Relaxed structures: HgSnAs2

The Sn and Hg atoms of HgSnAs2 were arranged in different patterns on the sites that they share. All patterns used one cell of 16 atoms with 8 of these sites, and the atoms and the lattice relaxed.

HgSnAs2 (Fdd2), relaxed in PBEsol (VASP):
{"group": "Fdd2", "cell": {"a": 8.654, "b": 8.659, "c": 12.056}, "sites": [["As", "16b", 0.0002, 0.2503, 0.8751], ["Hg", "8a", 0, 0, 0.9998], ["Sn", "8a", 0, 0, 0.5]]}

HgSnAs2 (Pmm2), relaxed in PBEsol (VASP):
{"group": "Pmm2", "cell": {"a": 4.274, "b": 4.295, "c": 6.159}, "sites": [["As", "1b", 0, 0.5, 0.2445], ["As", "1c", 0.5, 0, 0.7544], ["Hg", "1a", 0, 0, 0.0008], ["Sn", "1d", 0.5, 0.5, 0.5004]]}

HgSnAs2 (Pmn21), relaxed in PBEsol (VASP):
{"group": "Pmn2_1", "cell": {"a": 4.313, "b": 8.6, "c": 6.148}, "sites": [["As", "2a", 0, 0.1249, 0.2546], ["As", "2a", 0, 0.6375, 0.243], ["Hg", "2a", 0, 0.8887, 0.5214], ["Sn", "2a", 0, 0.3795, 0.4811]]}

HgSnAs2 (Cm), relaxed in PBEsol (VASP):
{"group": "Cm", "cell": {"a": 7.511, "b": 4.346, "c": 7.415, "beta": 109.72}, "sites": [["As", "2a", 0.3687, 0, 0.1071], ["As", "2a", 0.3775, 0.5, 0.6338], ["Hg", "2a", 0.0086, 0, 0.0283], ["Sn", "2a", 0.4922, 0, 0.4799]]}
